Relaxed structures from a DFT study of gaseous InMeCl2; name: dichloro(methyl)indium

They can include metastable forms and fragments. An ion may have rearranged or come apart. Learned potentials proposed many of the starting structures.

The neutral form of InMeCl2 (1 C, 2 Cl, 3 H and 1 In atoms, singlet), relaxed in ωB97X-D3(BJ):
7
pbc="F F F"
In 0.556 -0.302 -0.763
C -0.623 0.345 0.871
H -0.437 -0.293 1.733
H -1.677 0.279 0.595
H -0.383 1.381 1.109
Cl 1.221 1.051 -2.516
Cl 1.342 -2.461 -1.029

The cation of InMeCl2 (1 C, 2 Cl, 3 H and 1 In atoms, charge +1, doublet), relaxed in ωB97X-D3(BJ):
7
pbc="F F F"
In 0.758 -0.396 -1.032
C -0.631 0.337 0.871
H -0.228 -0.341 1.62
H -1.591 0.088 0.423
H -0.332 1.382 0.89
Cl 1.012 1.496 -2.178
Cl 1.012 -2.565 -0.594

The anion of InMeCl2 (1 C, 2 Cl, 3 H and 1 In atoms, charge -1, doublet), relaxed in ωB97X-D3(BJ):
7
pbc="F F F"
In 1.203 -0.153 -0.431
C -0.517 0.371 0.835
H -0.496 -0.202 1.765
H -1.42 0.119 0.272
H -0.517 1.44 1.06
Cl 0.795 0.986 -2.583
Cl 0.952 -2.561 -0.917
